Relaxed structures from a DFT study of O at the coincidence interface of Rh(111) with Ta-terminated WC-type TaN(0001)

They can include metastable forms and reference structures, such as a clean host or a free molecule. Learned potentials proposed many of the starting structures, and made any amorphous part.

A periodic cell (N39ORh96Ta52), relaxed in r2SCAN with the first 42 atoms held:
188
Lattice="10.7495 0 0 -5.3747 9.3093 0 -5.3747 3.1031 24.1894" pbc="T T T"
Rh 2.995 0.157 0.047
Rh 0.379 0.377 0.047
Rh -3.879 7.311 0.047
N 0.799 2.875 20.367
N 3.673 3.554 20.371
N -4.192 4.278 20.402
N -1.276 5.026 20.371
N 1.623 5.718 20.35
N -6.252 6.426 20.367
N -3.349 7.147 20.393
N -0.427 7.853 20.367
N 2.473 8.575 20.371
N -5.403 9.31 20.393
N -2.502 10.007 20.393
N 0.404 10.711 20.402
N -7.465 11.475 20.402
Ta 0.372 4.586 21.834
Ta 3.23 5.201 21.834
Ta 1.268 7.368 21.834
Ta -3.751 8.821 21.839
Ta 5.277 3.033 21.867
Ta -2.529 3.896 21.867
Ta -4.65 5.93 21.858
Ta -1.665 6.715 21.858
Ta -6.618 8.068 21.858
Ta -0.798 9.489 21.858
Ta -8.628 10.225 21.867
Ta -5.806 11.045 21.858
Ta -2.97 11.681 21.858
Rh 0.361 3.271 24.041
Rh 3.103 3.512 24.026
Rh -1.027 5.54 24.026
Rh 1.623 5.718 23.971
Rh -6.376 5.848 24.041
Rh 0.135 8.035 24.041
Rh -7.955 8.103 24.026
Rh -5.049 8.054 24.039
Rh -2.438 8.081 24.039
Rh -3.767 10.329 24.039
Rh -3.614 5.725 24.094
Rh -6.501 10.251 24.094
Rh -1.139 10.488 24.094
Rh 5.69 1.808 2.123
Rh 8.356 1.869 2.123
Rh 4.314 4.114 2.122
Rh 6.97 4.145 2.125
Rh -1.094 4.187 2.117
Rh 1.643 4.159 2.108
Rh 0.279 6.477 2.11
Rh 2.972 6.497 2.112
Rh 1.673 8.831 2.123
Rh 3.008 1.788 2.161
Rh 0.296 1.891 2.164
Rh -2.459 6.478 2.162
Rh 5.608 6.464 2.172
Rh -3.745 8.815 2.238
Rh -1.012 8.777 2.168
Rh 4.339 8.867 2.163
Rh 4.33 1.037 4.326
Rh 7.024 1.045 4.304
Rh -1.043 1.071 4.331
Rh -2.392 3.397 4.308
Rh 0.296 3.41 4.303
Rh 2.966 3.381 4.319
Rh 5.652 3.371 4.311
Rh -3.759 5.703 4.336
Rh -1.047 5.711 4.317
Rh 1.633 5.702 4.3
Rh 4.297 5.697 4.326
Rh 0.308 8.015 4.319
Rh 2.981 8.023 4.322
Rh 1.634 1.065 4.362
Rh -5.097 8.029 4.365
Rh -2.391 8.022 4.363
Rh -1.042 2.601 6.487
Rh 1.618 2.613 6.526
Rh 4.299 2.617 6.483
Rh 7.02 2.602 6.456
Rh -2.37 4.935 6.494
Rh 0.303 4.926 6.528
Rh 2.969 4.929 6.531
Rh 5.67 4.926 6.497
Rh -3.731 7.249 6.527
Rh 1.64 7.233 6.519
Rh 4.32 7.229 6.53
Rh -1.031 7.255 6.52
Rh -5.089 9.573 6.525
Rh -2.403 9.588 6.511
Rh 0.294 9.584 6.476
Rh 2.983 9.556 6.479
Rh 8.366 1.773 8.611
Rh 5.636 1.869 8.593
Rh -3.675 4.164 8.64
Rh 1.61 8.768 8.644
Rh 0.276 1.779 8.719
Rh 2.945 1.829 8.688
Rh -1.016 4.122 8.695
Rh 4.329 4.191 8.687
Rh -5.03 6.473 8.72
Rh -2.359 6.492 8.701
Rh 0.293 6.463 8.741
Rh -3.744 8.795 8.709
Rh -1.071 8.824 8.676
Rh 4.33 8.758 8.7
Rh 1.645 4.139 8.755
Rh 2.981 6.477 8.754
Rh 1.627 10.365 10.632
Rh -2.355 3.263 10.818
Rh 5.733 3.526 10.768
Rh -1.124 10.427 10.756
Rh 0.366 3.293 11.018
Rh 3.091 3.482 11.045
Rh -0.985 5.548 11.028
Rh -3.589 5.684 10.959
Rh 4.353 5.79 11.013
Rh -5.05 8.001 11.007
Rh 0.18 7.977 11
Rh 2.827 8.041 11.025
Rh -2.392 8.074 11.014
Rh -6.511 10.252 10.953
Rh -3.771 10.338 11.031
Rh 1.634 5.695 11.117
O 0.402 10.682 12.276
Ta -0.438 1.732 13.201
Ta 2.402 2.374 13.218
Ta -2.525 3.893 13.195
Ta 0.367 4.582 13.245
Ta 3.23 5.204 13.242
Ta -4.641 5.939 13.203
Ta -1.674 6.709 13.202
Ta 1.264 7.37 13.237
Ta 4.13 8.066 13.206
Ta -3.777 8.82 13.208
Ta 5.291 3.071 13.273
Ta -0.842 9.489 13.273
Ta 2.101 10.24 13.251
N -2.093 2.149 14.673
N 0.798 2.873 14.703
N 3.672 3.566 14.715
N -4.203 4.291 14.682
N -1.281 5.023 14.7
N 1.616 5.726 14.723
N 4.495 6.435 14.7
N -3.354 7.148 14.668
N -0.448 7.861 14.706
N 2.471 8.597 14.698
N -5.407 9.312 14.669
N -2.513 10.001 14.687
N 0.391 10.722 14.749
Ta 2.448 2.374 16.104
Ta 5.338 3.092 16.123
Ta -2.523 3.814 16.095
Ta 0.375 4.532 16.108
Ta 3.27 5.243 16.11
Ta -4.592 5.958 16.096
Ta -1.697 6.674 16.098
Ta 1.208 7.396 16.108
Ta -6.645 8.114 16.097
Ta -3.756 8.822 16.092
Ta -0.86 9.533 16.123
Ta 2.043 10.259 16.12
Ta -5.819 10.979 16.096
N 0.794 2.856 17.536
N 3.687 3.564 17.545
N -4.171 4.287 17.544
N -1.285 5.005 17.535
N 1.619 5.722 17.536
N -6.234 6.438 17.536
N -3.347 7.151 17.534
N -0.449 7.865 17.541
N 2.456 8.591 17.541
N -5.405 9.306 17.534
N -2.514 10.012 17.543
N -7.473 11.457 17.542
N 0.386 10.729 17.555
Ta 5.342 3.085 18.988
Ta -2.519 3.815 18.981
Ta 0.377 4.53 18.965
Ta 3.273 5.237 18.966
Ta -4.588 5.955 18.975
Ta -1.692 6.675 18.973
Ta 1.214 7.391 18.966
Ta -6.643 8.111 18.972
Ta -3.754 8.822 18.974
Ta -0.853 9.531 18.982
Ta -8.705 10.258 18.987
Ta -5.818 10.98 18.975
Ta -2.925 11.681 18.975

A periodic cell (N39ORh96Ta52), relaxed in r2SCAN with the first 42 atoms held:
188
Lattice="10.7495 0 0 -5.3747 9.3093 0 -5.3747 3.1031 24.1894" pbc="T T T"
Rh 2.995 0.157 0.047
Rh 0.379 0.377 0.047
Rh -3.879 7.311 0.047
N 0.799 2.875 20.367
N 3.673 3.554 20.371
N -4.192 4.278 20.402
N -1.276 5.026 20.371
N 1.623 5.718 20.35
N -6.252 6.426 20.367
N -3.349 7.147 20.393
N -0.427 7.853 20.367
N 2.473 8.575 20.371
N -5.403 9.31 20.393
N -2.502 10.007 20.393
N 0.404 10.711 20.402
N -7.465 11.475 20.402
Ta 0.372 4.586 21.834
Ta 3.23 5.201 21.834
Ta 1.268 7.368 21.834
Ta -3.751 8.821 21.839
Ta 5.277 3.033 21.867
Ta -2.529 3.896 21.867
Ta -4.65 5.93 21.858
Ta -1.665 6.715 21.858
Ta -6.618 8.068 21.858
Ta -0.798 9.489 21.858
Ta -8.628 10.225 21.867
Ta -5.806 11.045 21.858
Ta -2.97 11.681 21.858
Rh 0.361 3.271 24.041
Rh 3.103 3.512 24.026
Rh -1.027 5.54 24.026
Rh 1.623 5.718 23.971
Rh -6.376 5.848 24.041
Rh 0.135 8.035 24.041
Rh -7.955 8.103 24.026
Rh -5.049 8.054 24.039
Rh -2.438 8.081 24.039
Rh -3.767 10.329 24.039
Rh -3.614 5.725 24.094
Rh -6.501 10.251 24.094
Rh -1.139 10.488 24.094
Rh 5.641 1.835 2.133
Rh 8.303 1.893 2.128
Rh 4.262 4.142 2.128
Rh -1.145 4.209 2.126
Rh 1.592 4.18 2.121
Rh 6.917 4.172 2.125
Rh 0.236 6.502 2.119
Rh 2.919 6.525 2.118
Rh 1.623 8.858 2.132
Rh 2.961 1.811 2.17
Rh 0.242 1.911 2.172
Rh -2.504 6.505 2.164
Rh 5.554 6.495 2.165
Rh -3.792 8.839 2.236
Rh -1.054 8.804 2.179
Rh 4.288 8.895 2.161
Rh -1.13 1.106 4.339
Rh 4.255 1.078 4.349
Rh 6.941 1.085 4.323
Rh -2.484 3.434 4.316
Rh 0.208 3.442 4.328
Rh 2.89 3.418 4.332
Rh 5.57 3.413 4.32
Rh -3.841 5.748 4.328
Rh 1.553 5.749 4.318
Rh 4.217 5.741 4.324
Rh -1.133 5.755 4.325
Rh 0.232 8.061 4.337
Rh 2.902 8.071 4.331
Rh 1.558 1.1 4.365
Rh -5.176 8.072 4.36
Rh -2.466 8.066 4.361
Rh -1.172 2.644 6.497
Rh 1.508 2.665 6.519
Rh 4.199 2.671 6.512
Rh 6.896 2.651 6.483
Rh -2.496 4.988 6.494
Rh 0.18 4.989 6.522
Rh 2.855 4.994 6.528
Rh 5.552 4.984 6.5
Rh -3.836 7.308 6.517
Rh -1.135 7.319 6.531
Rh 1.532 7.31 6.547
Rh 4.212 7.293 6.533
Rh -5.197 9.624 6.523
Rh -2.497 9.647 6.531
Rh 0.191 9.645 6.526
Rh 2.868 9.614 6.514
Rh 6.894 4.227 8.638
Rh 0.138 1.846 8.694
Rh 8.196 1.834 8.659
Rh 2.805 1.912 8.704
Rh 5.489 1.937 8.689
Rh -1.196 4.181 8.674
Rh 1.463 4.217 8.703
Rh 4.165 4.254 8.695
Rh 0.156 6.541 8.735
Rh -2.489 6.564 8.691
Rh 5.585 6.551 8.716
Rh -3.854 8.876 8.708
Rh -1.199 8.905 8.726
Rh 1.472 8.875 8.74
Rh 4.203 8.852 8.721
Rh 2.857 6.562 8.755
Rh -2.595 3.361 10.779
Rh 0.06 3.368 10.913
Rh 2.818 3.551 10.868
Rh 5.522 3.586 10.854
Rh -3.763 5.759 10.894
Rh 1.312 10.455 10.932
Rh -1.151 5.639 11.001
Rh 1.477 5.848 11.003
Rh 4.227 5.948 11.024
Rh -5.169 8.116 10.981
Rh -2.515 8.128 10.997
Rh -6.691 10.36 10.991
Rh -3.946 10.44 11.043
Rh -1.276 10.545 10.968
Rh 0.052 8.059 11.057
Rh 2.689 8.166 11.07
O 2.087 3.91 12.806
Ta -0.36 1.706 13.211
Ta 2.635 2.092 13.189
Ta 5.422 2.988 13.219
Ta -2.489 3.86 13.182
Ta 0.272 4.632 13.193
Ta 3.389 5.303 13.243
Ta -4.568 5.927 13.214
Ta -1.652 6.743 13.217
Ta 1.308 7.36 13.247
Ta -6.581 8.078 13.211
Ta -3.735 8.753 13.216
Ta -0.673 9.468 13.212
Ta 2.191 10.205 13.225
N -2.039 2.142 14.675
N 0.802 2.816 14.717
N 3.796 3.514 14.713
N -4.131 4.267 14.678
N -1.245 5.02 14.691
N 1.652 5.728 14.726
N 4.547 6.418 14.704
N -3.31 7.13 14.697
N -0.389 7.843 14.71
N 2.516 8.565 14.712
N -5.364 9.284 14.681
N -2.444 9.957 14.694
N 0.473 10.676 14.699
Ta 2.489 2.358 16.082
Ta 5.389 3.066 16.102
Ta -2.48 3.802 16.092
Ta 0.418 4.509 16.087
Ta 3.312 5.212 16.1
Ta -4.55 5.939 16.104
Ta -1.658 6.662 16.104
Ta 1.251 7.373 16.111
Ta -6.606 8.095 16.106
Ta -3.718 8.802 16.102
Ta -0.809 9.509 16.108
Ta 2.087 10.241 16.107
Ta -5.782 10.963 16.097
N 0.825 2.845 17.526
N 3.718 3.548 17.53
N -4.143 4.274 17.54
N -1.255 4.994 17.532
N 1.649 5.702 17.53
N -6.208 6.421 17.537
N -3.321 7.138 17.54
N -0.419 7.853 17.54
N 2.484 8.577 17.543
N -5.378 9.293 17.539
N -2.483 9.999 17.536
N 0.416 10.715 17.545
N -7.446 11.448 17.541
Ta 5.357 3.078 18.981
Ta -2.504 3.809 18.979
Ta 0.392 4.523 18.958
Ta 3.288 5.228 18.962
Ta -4.575 5.947 18.977
Ta -1.677 6.668 18.974
Ta 1.228 7.383 18.966
Ta -6.629 8.103 18.975
Ta -3.739 8.816 18.976
Ta -0.837 9.526 18.977
Ta -8.69 10.252 18.983
Ta -5.803 10.974 18.974
Ta -2.91 11.674 18.966

A periodic cell (N39ORh95Ta52), relaxed in r2SCAN with the first 42 atoms held:
187
Lattice="10.7495 0 0 -5.3747 9.3093 0 -5.3747 3.1031 24.1894" pbc="T T T"
Rh 2.995 0.157 0.047
Rh 0.379 0.377 0.047
Rh -3.879 7.311 0.047
N 0.799 2.875 20.367
N 3.673 3.554 20.371
N -4.192 4.278 20.402
N -1.276 5.026 20.371
N 1.623 5.718 20.35
N -6.252 6.426 20.367
N -3.349 7.147 20.393
N -0.427 7.853 20.367
N 2.473 8.575 20.371
N -5.403 9.31 20.393
N -2.502 10.007 20.393
N 0.404 10.711 20.402
N -7.465 11.475 20.402
Ta 0.372 4.586 21.834
Ta 3.23 5.201 21.834
Ta 1.268 7.368 21.834
Ta -3.751 8.821 21.839
Ta 5.277 3.033 21.867
Ta -2.529 3.896 21.867
Ta -4.65 5.93 21.858
Ta -1.665 6.715 21.858
Ta -6.618 8.068 21.858
Ta -0.798 9.489 21.858
Ta -8.628 10.225 21.867
Ta -5.806 11.045 21.858
Ta -2.97 11.681 21.858
Rh 0.361 3.271 24.041
Rh 3.103 3.512 24.026
Rh -1.027 5.54 24.026
Rh 1.623 5.718 23.971
Rh -6.376 5.848 24.041
Rh 0.135 8.035 24.041
Rh -7.955 8.103 24.026
Rh -5.049 8.054 24.039
Rh -2.438 8.081 24.039
Rh -3.767 10.329 24.039
Rh -3.614 5.725 24.094
Rh -6.501 10.251 24.094
Rh -1.139 10.488 24.094
Rh 5.682 1.819 2.134
Rh 8.346 1.878 2.131
Rh 4.304 4.124 2.135
Rh -1.098 4.193 2.134
Rh 1.636 4.168 2.127
Rh 6.963 4.155 2.133
Rh 0.274 6.487 2.124
Rh 2.961 6.507 2.126
Rh 1.664 8.842 2.133
Rh 3 1.799 2.174
Rh 0.287 1.899 2.177
Rh -2.465 6.487 2.168
Rh 5.599 6.475 2.178
Rh -3.753 8.824 2.244
Rh -1.019 8.788 2.178
Rh 4.33 8.877 2.168
Rh -1.064 1.082 4.345
Rh 4.322 1.052 4.346
Rh 7.009 1.061 4.327
Rh -2.411 3.409 4.321
Rh 0.274 3.417 4.338
Rh 5.643 3.384 4.326
Rh -3.772 5.718 4.347
Rh -1.064 5.727 4.331
Rh 1.617 5.726 4.336
Rh 4.284 5.712 4.337
Rh 0.295 8.037 4.338
Rh 2.966 8.043 4.337
Rh 1.623 1.076 4.375
Rh 2.961 3.391 4.352
Rh -5.111 8.044 4.375
Rh -2.403 8.038 4.375
Rh -1.074 2.608 6.516
Rh 1.599 2.63 6.54
Rh 4.299 2.63 6.526
Rh 6.997 2.615 6.494
Rh -2.39 4.948 6.513
Rh 0.284 4.945 6.549
Rh 2.952 4.95 6.548
Rh 5.652 4.945 6.514
Rh -3.747 7.268 6.536
Rh -1.044 7.278 6.537
Rh 4.297 7.251 6.548
Rh -5.11 9.589 6.539
Rh -2.412 9.611 6.533
Rh 0.284 9.612 6.524
Rh 2.955 9.577 6.517
Rh 1.618 7.27 6.558
Rh 0.251 1.795 8.729
Rh 2.941 1.849 8.714
Rh 8.319 1.786 8.68
Rh 5.66 1.872 8.711
Rh -1.046 4.128 8.712
Rh 4.308 4.213 8.701
Rh 7.051 4.169 8.666
Rh -2.377 6.516 8.705
Rh 5.699 6.499 8.73
Rh -3.757 8.819 8.716
Rh 4.294 8.794 8.725
Rh -1.074 8.857 8.706
Rh 1.623 4.158 8.764
Rh 0.272 6.485 8.757
Rh 2.952 6.514 8.77
Rh 1.579 8.843 8.752
Rh -2.422 3.251 10.827
Rh 5.69 3.604 10.816
Rh -1.118 10.467 10.803
Rh 0.319 3.297 11.01
Rh 3.052 3.514 11.025
Rh -1.022 5.53 11.035
Rh -3.597 5.713 10.953
Rh 4.311 5.846 11.018
Rh 0.121 7.929 11.025
Rh -5.077 8.034 11.005
Rh -2.422 8.11 11.009
Rh 2.763 8.104 11.021
Rh -6.582 10.261 10.95
Rh -3.796 10.362 11.021
Rh 1.604 5.719 11.117
O 0.464 10.672 12.14
Ta -0.431 1.727 13.191
Ta 2.418 2.369 13.207
Ta 5.317 3.035 13.248
Ta -2.511 3.902 13.193
Ta 0.371 4.581 13.241
Ta 3.232 5.199 13.239
Ta -4.648 5.931 13.194
Ta -1.664 6.729 13.2
Ta 1.277 7.375 13.235
Ta 4.13 8.074 13.195
Ta -3.764 8.822 13.202
Ta -0.794 9.509 13.246
Ta 2.122 10.236 13.153
N -2.093 2.148 14.64
N 0.806 2.873 14.692
N 3.682 3.56 14.703
N -4.196 4.287 14.667
N -1.273 5.027 14.695
N 1.623 5.725 14.719
N 4.5 6.434 14.692
N -3.347 7.151 14.66
N -0.439 7.864 14.698
N 2.477 8.607 14.67
N -5.403 9.312 14.66
N -2.5 10.003 14.672
N 0.395 10.718 14.714
Ta 2.454 2.373 16.094
Ta 5.343 3.09 16.107
Ta -2.518 3.814 16.084
Ta 0.38 4.532 16.103
Ta 3.276 5.241 16.104
Ta -4.587 5.958 16.089
Ta -1.692 6.676 16.092
Ta 1.214 7.399 16.1
Ta -6.642 8.115 16.086
Ta -3.751 8.823 16.084
Ta -0.853 9.533 16.108
Ta 2.049 10.261 16.084
Ta -5.815 10.979 16.084
N 0.797 2.855 17.529
N 3.693 3.563 17.537
N -4.167 4.286 17.536
N -1.282 5.006 17.53
N 1.623 5.723 17.532
N -6.231 6.439 17.53
N -3.344 7.151 17.529
N -0.444 7.867 17.535
N 2.459 8.595 17.529
N -5.403 9.307 17.527
N -2.509 10.011 17.535
N 0.393 10.729 17.54
N -7.471 11.455 17.528
Ta 5.344 3.085 18.981
Ta -2.518 3.815 18.975
Ta 0.379 4.53 18.962
Ta 3.275 5.237 18.963
Ta -4.587 5.955 18.971
Ta -1.69 6.675 18.969
Ta 1.216 7.392 18.962
Ta -6.642 8.111 18.967
Ta -3.752 8.822 18.97
Ta -0.85 9.532 18.976
Ta -8.703 10.258 18.977
Ta -5.817 10.979 18.969
Ta -2.923 11.681 18.971

A slab (N39ORh96Ta52, net moment 2.5 μB), relaxed in r2SCAN with the first 42 atoms held:
188
Lattice="10.7495 0 0 -5.3747 9.3093 0 0 0 34.85" pbc="T T F"
N 0.803 2.876 13.643
N 3.677 3.555 13.647
N -1.272 5.027 13.647
N 1.627 5.719 13.626
N 4.501 6.427 13.643
N -0.423 7.855 13.643
N 2.477 8.576 13.647
N 10.725 0.002 13.669
N 2.876 0.699 13.669
N 5.783 1.403 13.678
N 8.663 2.167 13.678
N 6.561 4.279 13.678
N -3.345 7.148 13.669
Ta 4.581 0.181 15.133
Ta 7.5 0.917 15.143
Ta -0.427 1.738 15.133
Ta 2.408 2.373 15.134
Ta 5.281 3.034 15.143
Ta 8.224 3.897 15.143
Ta 0.376 4.587 15.11
Ta 3.234 5.202 15.11
Ta 6.103 5.931 15.133
Ta -1.661 6.716 15.134
Ta 1.272 7.369 15.11
Ta 4.135 8.069 15.134
Ta -3.747 8.822 15.115
Rh 1.627 5.719 17.247
Rh 1.612 1.021 17.314
Rh 0.365 3.272 17.317
Rh 3.107 3.513 17.302
Rh -1.023 5.542 17.302
Rh 4.377 5.85 17.317
Rh 0.139 8.036 17.317
Rh -2.434 8.082 17.314
Rh 2.798 8.104 17.302
Rh 5.704 8.055 17.314
Rh 9.627 0.943 17.37
Rh 4.24 1.18 17.37
Rh 7.139 5.726 17.37
Rh 6.875 1.106 17.512
Rh 8.373 3.261 17.512
Rh 5.757 3.482 17.512
O 5.349 9.3 5.345
Ta 4.518 0.227 6.507
Ta 7.383 0.953 6.515
Ta -0.439 1.654 6.484
Ta 2.477 2.401 6.513
Ta 5.349 3.093 6.508
Ta 8.245 3.807 6.507
Ta 0.389 4.526 6.5
Ta 3.282 5.246 6.502
Ta 6.185 5.926 6.515
Ta -1.682 6.671 6.503
Ta 1.211 7.393 6.5
Ta 4.114 8.112 6.483
Ta -3.755 8.825 6.484
N 2.873 0.698 7.968
N 5.768 1.421 7.972
N 8.66 2.147 7.97
N 0.794 2.859 7.965
N 3.691 3.565 7.969
N 6.586 4.292 7.972
N -1.269 5.006 7.968
N 1.624 5.718 7.964
N 4.513 6.436 7.966
N -3.328 7.155 7.968
N -0.438 7.866 7.968
N 2.455 8.577 7.966
N 5.349 9.301 7.973
Ta 4.524 0.226 9.371
Ta 7.421 0.946 9.371
Ta -0.441 1.666 9.37
Ta 2.452 2.372 9.367
Ta 5.348 3.092 9.374
Ta 8.241 3.813 9.372
Ta 0.384 4.526 9.363
Ta 3.278 5.24 9.364
Ta 6.172 5.962 9.37
Ta -1.681 6.676 9.368
Ta 1.216 7.389 9.363
Ta 4.106 8.105 9.367
Ta -3.744 8.821 9.37
N 2.87 0.703 10.811
N 5.766 1.421 10.812
N 8.657 2.143 10.813
N 0.799 2.855 10.805
N 3.695 3.565 10.804
N 6.585 4.286 10.812
N -1.273 5.005 10.805
N 1.627 5.719 10.796
N 4.52 6.436 10.805
N -3.337 7.152 10.811
N -0.439 7.867 10.805
N 2.459 8.587 10.806
N 5.349 9.303 10.809
Ta -0.439 1.67 12.249
Ta 2.456 2.373 12.246
Ta 0.384 4.53 12.236
Ta 3.278 5.237 12.236
Ta -1.685 6.675 12.246
Ta 1.219 7.391 12.236
Ta 4.111 8.11 12.246
Ta 4.528 0.224 12.25
Ta 7.423 0.948 12.256
Ta 5.347 3.086 12.256
Ta 8.236 3.815 12.256
Ta 6.167 5.955 12.25
Ta -3.748 8.822 12.25
Rh 0.276 0.277 19.591
Rh 2.966 0.302 19.591
Rh 5.604 0.266 19.641
Rh 8.291 0.278 19.634
Rh -1.01 2.58 19.64
Rh 1.669 2.636 19.599
Rh 4.334 2.671 19.633
Rh -2.364 4.9 19.634
Rh 0.315 4.92 19.601
Rh 2.977 4.982 19.6
Rh 5.667 5.004 19.64
Rh -1.062 7.226 19.601
Rh -3.732 7.27 19.591
Rh 1.592 7.257 19.601
Rh 4.278 7.297 19.6
Rh 7.003 2.616 19.703
Rh 0.304 1.827 21.802
Rh 2.979 1.844 21.803
Rh 5.648 1.843 21.83
Rh 8.351 1.83 21.829
Rh -1.04 4.147 21.812
Rh 1.644 4.165 21.798
Rh 4.325 4.193 21.811
Rh 7.011 4.176 21.83
Rh -2.402 6.488 21.803
Rh 0.275 6.483 21.799
Rh 2.967 6.51 21.798
Rh 5.662 6.518 21.802
Rh -3.746 8.823 21.791
Rh -1.08 8.813 21.803
Rh 1.602 8.818 21.812
Rh 4.309 8.826 21.802
Rh 1.635 1.064 24.012
Rh 4.313 1.058 24.011
Rh 7.004 1.061 24.013
Rh 9.702 1.064 24.01
Rh 0.296 3.392 24.007
Rh 2.977 3.394 24.004
Rh 5.66 3.396 24.013
Rh 8.355 3.393 24.013
Rh -1.056 5.717 24.005
Rh 1.631 5.72 23.997
Rh 4.315 5.727 24.007
Rh 7.003 5.728 24.011
Rh -2.403 8.044 24.012
Rh 0.283 8.04 24.007
Rh 2.972 8.048 24.005
Rh 5.662 8.051 24.011
Rh 0.288 0.29 26.194
Rh 2.973 0.288 26.194
Rh 5.66 0.288 26.188
Rh 8.35 0.29 26.187
Rh -1.056 2.617 26.187
Rh 1.633 2.616 26.189
Rh 4.316 2.616 26.187
Rh 7.004 2.617 26.187
Rh -2.403 4.946 26.187
Rh 0.286 4.944 26.187
Rh 2.973 4.946 26.186
Rh 5.659 4.946 26.188
Rh -3.747 7.273 26.194
Rh -1.061 7.27 26.19
Rh 1.628 7.271 26.187
Rh 4.316 7.275 26.189
Rh 0.292 1.843 28.344
Rh 2.98 1.841 28.346
Rh 5.666 1.84 28.342
Rh 8.353 1.842 28.342
Rh -1.053 4.168 28.341
Rh 1.636 4.169 28.34
Rh 4.322 4.169 28.341
Rh 7.007 4.169 28.342
Rh -2.399 6.495 28.345
Rh 0.29 6.494 28.34
Rh 2.977 6.497 28.34
Rh 5.663 6.496 28.345
Rh -3.741 8.824 28.349
Rh -1.053 8.821 28.345
Rh 1.633 8.823 28.341
Rh 4.32 8.826 28.346
